Relaxed structures from a DFT study of these cases:
- HfI4 adsorbed on a full inhibitor layer of bis(dimethylamino)dimethylsilane (bound by SiMe2(NMe2)2 + H* → SiC4H12N* + C2H7N; 1.7 per nm²) on amorphous HfO2 with 6.7 OH per nm²
- the reaction O-H* + HfI4 → O-HfI3* + HI at a full inhibitor layer of bis(dimethylamino)dimethylsilane (bound by SiMe2(NMe2)2 + H* → SiC4H12N* + C2H7N; 1.7 per nm²) on amorphous HfO2 with 6.7 OH per nm²
- the reaction O-[C4H12NSi]* + HfI4 → O-HfI3* + [C4H12NSi]I at a full inhibitor layer of bis(dimethylamino)dimethylsilane (bound by SiMe2(NMe2)2 + H* → SiC4H12N* + C2H7N; 1.7 per nm²) on amorphous HfO2 with 6.7 OH per nm²
- HfI4 adsorbed on a full inhibitor layer of bis(dimethylamino)dimethylsilane (bound by SiMe2(NMe2)2 + H* → SiC4H12N* + C2H7N; 1.7 per nm²), less one molecule per cell, on amorphous HfO2 with 6.7 OH per nm²
- the reaction O-H* + HfI4 → O-HfI3* + HI at a full inhibitor layer of bis(dimethylamino)dimethylsilane (bound by SiMe2(NMe2)2 + H* → SiC4H12N* + C2H7N; 1.7 per nm²), less one molecule per cell, on amorphous HfO2 with 6.7 OH per nm²
- the reaction O-[C4H12NSi]* + HfI4 → O-HfI3* + [C4H12NSi]I at a full inhibitor layer of bis(dimethylamino)dimethylsilane (bound by SiMe2(NMe2)2 + H* → SiC4H12N* + C2H7N; 1.7 per nm²), less one molecule per cell, on amorphous HfO2 with 6.7 OH per nm²

They can include metastable forms and reference structures, such as a clean host or a free molecule. Learned potentials proposed many of the starting structures, and made any amorphous part.

A slab (C4H25Hf29I4NO63Si), relaxed in r2SCAN+rVV10 with the first 49 atoms held:
127
Lattice="11.0452 0 0 -0.3012 10.8186 0 0 0 30" pbc="T T F"
H 3.936 6.808 6
O 4.147 7.473 6.655
H 0.503 1.544 7.021
H 2.618 3.776 7.005
O 1.034 0.885 7.479
O 1.971 3.436 7.627
H 6.892 8.544 7.691
O 1.544 9.102 7.87
O 9.528 8.735 8.066
Hf 3.057 7.979 8.209
H 4.377 10.627 8.22
O 2.018 6.307 8.3
O 4.565 9.685 8.312
O 6.901 8.257 8.61
Hf -0.088 9.996 8.559
O 10.165 4.413 8.75
Hf 2.333 1.742 8.914
O 4.261 1.958 8.916
Hf 1.026 4.792 8.981
H 6.879 6.044 8.958
O 9.872 0.572 9.287
O 6.962 5.309 9.578
O 7.571 2.533 9.751
Hf 8.725 8.243 9.782
O 1.72 0.124 9.932
Hf 5.617 9.168 10.042
O 1.548 3.061 10.13
Hf 8.717 4.309 10.109
O 3.958 7.954 10.117
Hf 5.618 2.347 10.356
O 9.403 6.454 10.389
O 10.53 9.066 10.431
O 5.564 0.263 10.567
Hf 8.797 1.012 10.78
O 7.66 9.826 10.836
O 0.983 5.385 10.872
O 5.046 4.194 10.951
O 6.887 7.56 10.973
O 9.74 2.813 11.216
Hf 6.206 5.764 11.69
O 1.466 8.172 11.661
Hf 0.733 10.249 11.7
Hf -0.152 6.857 11.828
Hf 0.517 3.438 11.92
O 7.726 4.499 11.956
O 4.279 2.079 12.061
O 6.846 1.814 12.203
Hf 3.387 7.977 12.179
O 5.192 9.052 12.168
O 10.018 0.173 12.212
O 4.181 6.123 12.348
O 1.06 1.515 12.44
O 2.826 10.126 12.494
Hf 5.275 0.333 12.643
O 10.27 5.088 12.58
Hf 3.992 3.937 12.802
O 9.4 8.133 12.772
Hf 7.369 8.734 12.766
O 2.032 4.067 13.169
O 6.743 6.922 13.498
O 5.739 4.287 13.622
O 6.733 10.481 13.552
Hf 7.411 3.126 13.66
O 0.513 10 13.75
Hf 10.715 1.123 13.957
O 0.358 6.947 13.971
O 10.912 3.207 14.105
O 8.789 1.661 14.208
O 3.005 7.992 14.268
O 4.507 0.006 14.482
Hf 10.135 5.163 14.558
Hf 2.422 9.884 14.568
Hf 10.095 8.564 14.716
O 8.215 4.681 14.813
O 3.683 2.677 14.853
O 7.982 8.841 14.861
O 6.428 1.868 15.037
H 5.704 4.889 14.976
Hf 1.766 3.41 15.167
O 3.141 5.23 15.196
Hf 7.89 0.181 15.322
Hf 7.338 6.714 15.408
O 9.784 10.506 15.44
O 1.046 1.461 15.536
Hf 1.866 6.749 15.495
O 9.377 6.833 15.565
O 0.661 5.092 15.802
O 5.797 5.345 15.884
O 0.976 8.818 15.898
Hf 4.713 1.354 16
O 2.895 0.016 16.436
O 5.976 10.725 16.629
O 6.439 7.823 16.801
Hf 0.546 10.741 16.889
Hf 4.152 4.825 16.996
H 5.889 9.81 16.96
O 2.405 3.641 17.183
O 2.9 6.624 17.276
O 4.944 2.878 17.441
H 5.882 7.409 17.472
I 9.311 1.759 17.589
H 7.814 4.612 17.647
H 2.299 2.948 17.861
H 2.992 7.191 18.057
H 5.462 2.922 18.333
H 8.036 6.271 18.294
I 10.112 8.807 18.473
C 7.866 5.22 18.556
O 5.024 5.562 18.609
H 8.754 4.896 19.104
I 1.683 1.082 19.379
Si 6.292 5.089 19.537
H 3.078 10.253 19.483
I 4.204 9.02 19.629
N 5.953 3.384 19.877
H 7.975 2.786 19.977
H 3.883 3.722 20.179
H 6.814 1.531 20.392
C 7.032 2.599 20.484
H 4.448 2.099 20.596
C 4.707 3.16 20.623
H 6.684 7.119 20.881
C 6.365 6.095 21.095
H 7.147 2.831 21.551
H 5.396 6.144 21.595
H 4.803 3.46 21.675
H 7.089 5.673 21.797

A slab (C4H24Hf29I3NO63Si), relaxed in r2SCAN+rVV10 with the first 49 atoms held:
125
Lattice="11.0452 0 0 -0.3012 10.8186 0 0 0 30" pbc="T T F"
H 3.936 6.808 6
O 4.147 7.473 6.655
H 0.503 1.544 7.021
H 2.618 3.776 7.005
O 1.034 0.885 7.479
O 1.971 3.436 7.627
H 6.892 8.544 7.691
O 1.544 9.102 7.87
O 9.528 8.735 8.066
Hf 3.057 7.979 8.209
H 4.377 10.627 8.22
O 2.018 6.307 8.3
O 4.565 9.685 8.312
O 6.901 8.257 8.61
Hf -0.088 9.996 8.559
O 10.165 4.413 8.75
Hf 2.333 1.742 8.914
O 4.261 1.958 8.916
Hf 1.026 4.792 8.981
H 6.879 6.044 8.958
O 9.872 0.572 9.287
O 6.962 5.309 9.578
O 7.571 2.533 9.751
Hf 8.725 8.243 9.782
O 1.72 0.124 9.932
Hf 5.617 9.168 10.042
O 1.548 3.061 10.13
Hf 8.717 4.309 10.109
O 3.958 7.954 10.117
Hf 5.618 2.347 10.356
O 9.403 6.454 10.389
O 10.53 9.066 10.431
O 5.564 0.263 10.567
Hf 8.797 1.012 10.78
O 7.66 9.826 10.836
O 0.983 5.385 10.872
O 5.046 4.194 10.951
O 6.887 7.56 10.973
O 9.74 2.813 11.216
Hf 6.206 5.764 11.69
O 1.466 8.172 11.661
Hf 0.733 10.249 11.7
Hf -0.152 6.857 11.828
Hf 0.517 3.438 11.92
O 7.726 4.499 11.956
O 4.279 2.079 12.061
O 6.846 1.814 12.203
Hf 3.387 7.977 12.179
O 5.192 9.052 12.168
O 10.02 0.175 12.21
O 4.181 6.122 12.347
O 1.062 1.515 12.442
O 2.824 10.124 12.489
Hf 5.283 0.335 12.64
O 10.271 5.088 12.581
Hf 3.992 3.938 12.8
O 9.399 8.136 12.779
Hf 7.37 8.732 12.768
O 2.033 4.067 13.173
O 6.743 6.918 13.499
O 6.742 10.482 13.548
O 5.735 4.287 13.624
Hf 7.409 3.128 13.662
O 0.509 9.997 13.75
Hf 10.714 1.121 13.959
O 0.354 6.947 13.973
O 10.913 3.206 14.108
O 8.789 1.668 14.201
O 3.007 7.991 14.266
O 4.509 0.009 14.472
Hf 10.131 5.161 14.558
Hf 2.42 9.884 14.56
Hf 10.089 8.569 14.727
O 8.21 4.682 14.813
O 3.684 2.681 14.865
O 7.97 8.833 14.869
O 6.431 1.866 15.041
H 5.705 4.889 14.984
Hf 1.763 3.408 15.171
O 3.139 5.237 15.206
Hf 7.893 0.189 15.321
Hf 7.33 6.722 15.41
O 9.768 10.51 15.428
O 1.052 1.455 15.539
Hf 1.855 6.755 15.487
O 9.369 6.83 15.563
O 0.658 5.092 15.801
O 5.795 5.345 15.891
O 0.986 8.816 15.9
Hf 4.712 1.344 15.998
O 2.918 0.009 16.419
O 5.972 10.698 16.621
O 6.387 7.836 16.788
H 5.901 9.754 16.873
Hf 0.579 10.751 16.912
Hf 4.144 4.81 16.993
O 2.399 3.629 17.191
O 2.87 6.616 17.288
O 4.954 2.88 17.439
H 5.847 7.387 17.451
I 9.312 1.766 17.59
H 7.817 4.666 17.67
H 2.289 2.928 17.863
H 2.814 7.077 18.129
H 5.478 2.929 18.319
H 7.985 6.342 18.296
I 10.084 8.794 18.434
C 7.843 5.29 18.57
O 4.99 5.571 18.609
H 8.735 5.002 19.13
I 1.773 1 19.363
Si 6.266 5.128 19.543
N 5.972 3.418 19.888
H 8.012 2.88 19.992
H 3.894 3.699 20.184
H 6.888 1.593 20.41
C 7.074 2.667 20.499
H 4.495 2.09 20.587
C 4.731 3.156 20.627
H 6.502 7.202 20.844
C 6.296 6.157 21.087
H 7.181 2.906 21.566
H 5.34 6.119 21.614
H 4.813 3.449 21.682
H 7.075 5.822 21.776

A slab (C4H25Hf28NO63Si), relaxed in r2SCAN+rVV10 with the first 49 atoms held:
122
Lattice="11.0452 0 0 -0.3012 10.8186 0 0 0 30" pbc="T T F"
H 3.936 6.808 6
O 4.147 7.473 6.655
H 0.503 1.544 7.021
H 2.618 3.776 7.005
O 1.034 0.885 7.479
O 1.971 3.436 7.627
H 6.892 8.544 7.691
O 1.544 9.102 7.87
O 9.528 8.735 8.066
Hf 3.057 7.979 8.209
H 4.377 10.627 8.22
O 2.018 6.307 8.3
O 4.565 9.685 8.312
O 6.901 8.257 8.61
Hf -0.088 9.996 8.559
O 10.165 4.413 8.75
Hf 2.333 1.742 8.914
O 4.261 1.958 8.916
Hf 1.026 4.792 8.981
H 6.879 6.044 8.958
O 9.872 0.572 9.287
O 6.962 5.309 9.578
O 7.571 2.533 9.751
Hf 8.725 8.243 9.782
O 1.72 0.124 9.932
Hf 5.617 9.168 10.042
O 1.548 3.061 10.13
Hf 8.717 4.309 10.109
O 3.958 7.954 10.117
Hf 5.618 2.347 10.356
O 9.403 6.454 10.389
O 10.53 9.066 10.431
O 5.564 0.263 10.567
Hf 8.797 1.012 10.78
O 7.66 9.826 10.836
O 0.983 5.385 10.872
O 5.046 4.194 10.951
O 6.887 7.56 10.973
O 9.74 2.813 11.216
Hf 6.206 5.764 11.69
O 1.466 8.172 11.661
Hf 0.733 10.249 11.7
Hf -0.152 6.857 11.828
Hf 0.517 3.438 11.92
O 7.726 4.499 11.956
O 4.279 2.079 12.061
O 6.846 1.814 12.203
Hf 3.387 7.977 12.179
O 5.192 9.052 12.168
O 9.96 0.164 12.262
O 0.984 1.48 12.341
O 4.175 6.114 12.334
O 2.794 10.179 12.548
Hf 5.154 0.299 12.636
O 10.296 5.04 12.596
Hf 7.386 8.698 12.742
Hf 4.031 3.994 12.782
O 9.41 8.092 12.796
O 2.085 3.897 13.154
O 6.739 6.889 13.464
O 6.695 10.46 13.484
Hf 7.487 3.13 13.604
O 5.788 4.263 13.603
O 0.453 9.906 13.73
O 0.397 6.87 13.92
Hf 10.79 1.062 13.989
O -0.07 3.155 14.222
O 3.019 8.112 14.244
O 8.864 1.729 14.263
O 4.443 0.132 14.53
Hf 10.231 5.155 14.581
O 8.287 4.704 14.811
Hf 10.164 8.6 14.755
O 7.942 8.765 14.839
Hf 2.257 10.088 14.759
H 5.795 4.898 14.897
O 3.208 5.208 15.02
Hf 7.911 0.135 15.138
O 1.568 1.226 15.073
O 6.568 1.874 15.081
Hf 1.863 3.322 15.144
O 3.897 2.857 15.198
Hf 7.434 6.704 15.37
Hf 1.933 6.803 15.374
O 9.628 10.522 15.396
O 9.472 6.841 15.623
O 0.751 5.044 15.823
O 5.876 5.337 15.824
O 0.998 8.621 15.864
Hf 4.925 1.359 16.076
O 3.115 10.707 16.707
O 6.253 10.736 16.718
Hf 4.203 4.667 16.788
O 6.69 7.628 16.986
H 6.149 9.818 17.025
O 2.371 3.575 17.226
O 2.962 6.449 17.18
H 2.5 10.799 17.44
O 5.043 2.82 17.55
H 1.693 4.159 17.588
H 7.567 4.581 17.578
H 6.093 7.117 17.551
H 8.213 2.966 17.83
H 3.144 6.945 17.98
H 5.724 2.995 18.284
C 7.926 3.891 18.343
O 5.023 5.456 18.482
H 8.82 4.317 18.817
N 6.859 3.621 19.309
H 7.605 6.786 19.488
H 7.611 1.727 19.812
Si 5.886 5.025 19.783
C 7.287 2.648 20.308
C 6.99 6.427 20.316
H 6.399 7.275 20.672
H 8.128 3.012 20.914
H 4.194 3.586 20.871
H 6.463 2.4 20.975
H 7.654 6.123 21.13
C 4.765 4.472 21.163
H 4.046 5.266 21.381
H 5.298 4.248 22.089

A slab (H13Hf29I3O63), relaxed in r2SCAN+rVV10 with the first 49 atoms held:
108
Lattice="11.0452 0 0 -0.3012 10.8186 0 0 0 30" pbc="T T F"
H 3.936 6.808 6
O 4.147 7.473 6.655
H 0.503 1.544 7.021
H 2.618 3.776 7.005
O 1.034 0.885 7.479
O 1.971 3.436 7.627
H 6.892 8.544 7.691
O 1.544 9.102 7.87
O 9.528 8.735 8.066
Hf 3.057 7.979 8.209
H 4.377 10.627 8.22
O 2.018 6.307 8.3
O 4.565 9.685 8.312
O 6.901 8.257 8.61
Hf -0.088 9.996 8.559
O 10.165 4.413 8.75
Hf 2.333 1.742 8.914
O 4.261 1.958 8.916
Hf 1.026 4.792 8.981
H 6.879 6.044 8.958
O 9.872 0.572 9.287
O 6.962 5.309 9.578
O 7.571 2.533 9.751
Hf 8.725 8.243 9.782
O 1.72 0.124 9.932
Hf 5.617 9.168 10.042
O 1.548 3.061 10.13
Hf 8.717 4.309 10.109
O 3.958 7.954 10.117
Hf 5.618 2.347 10.356
O 9.403 6.454 10.389
O 10.53 9.066 10.431
O 5.564 0.263 10.567
Hf 8.797 1.012 10.78
O 7.66 9.826 10.836
O 0.983 5.385 10.872
O 5.046 4.194 10.951
O 6.887 7.56 10.973
O 9.74 2.813 11.216
Hf 6.206 5.764 11.69
O 1.466 8.172 11.661
Hf 0.733 10.249 11.7
Hf -0.152 6.857 11.828
Hf 0.517 3.438 11.92
O 7.726 4.499 11.956
O 4.279 2.079 12.061
O 6.846 1.814 12.203
Hf 3.387 7.977 12.179
O 5.192 9.052 12.168
O 9.943 0.157 12.269
O 0.966 1.47 12.332
O 4.174 6.107 12.332
O 2.802 10.169 12.546
Hf 5.156 0.303 12.641
O 10.302 5.032 12.598
Hf 7.389 8.699 12.738
Hf 4.025 4.016 12.753
O 9.41 8.083 12.783
O 2.101 3.795 13.168
O 6.733 6.877 13.471
O 6.692 10.452 13.484
Hf 7.456 3.11 13.637
O 5.733 4.212 13.681
O 0.455 9.896 13.725
O 0.395 6.86 13.912
Hf 10.783 1.056 13.991
O -0.074 3.15 14.24
O 3.036 8.091 14.229
O 8.857 1.731 14.272
O 4.412 0.198 14.522
Hf 10.216 5.15 14.583
Hf 10.174 8.585 14.749
O 8.263 4.705 14.792
O 7.957 8.76 14.814
Hf 2.255 10.088 14.76
H 5.806 4.882 15.024
O 3.192 5.1 15.006
Hf 7.919 0.119 15.138
O 1.572 1.21 15.061
O 6.542 1.818 15.084
Hf 1.849 3.308 15.167
Hf 7.419 6.721 15.372
Hf 1.964 6.799 15.371
O 9.637 10.51 15.383
O 3.84 2.793 15.523
O 9.451 6.835 15.613
O 0.758 5.056 15.807
O 1.004 8.584 15.846
O 5.879 5.35 15.937
Hf 4.965 1.227 16.173
O 3.147 10.575 16.68
O 6.265 10.626 16.698
Hf 4.197 4.558 16.784
O 6.594 7.794 16.87
H 6.22 9.674 16.948
O 3.193 6.533 17.048
O 2.18 3.681 17.377
H 1.468 4.356 17.402
O 5.272 2.802 17.543
H 5.979 7.38 17.481
H 2.623 10.615 17.493
H 3.064 6.845 17.95
H 5.623 2.865 18.435
O 4.143 4.811 18.815
I 0.447 5.622 19.521
Hf 2.692 3.998 19.672
I 2.752 1.219 19.795
I 3.348 4.46 22.258
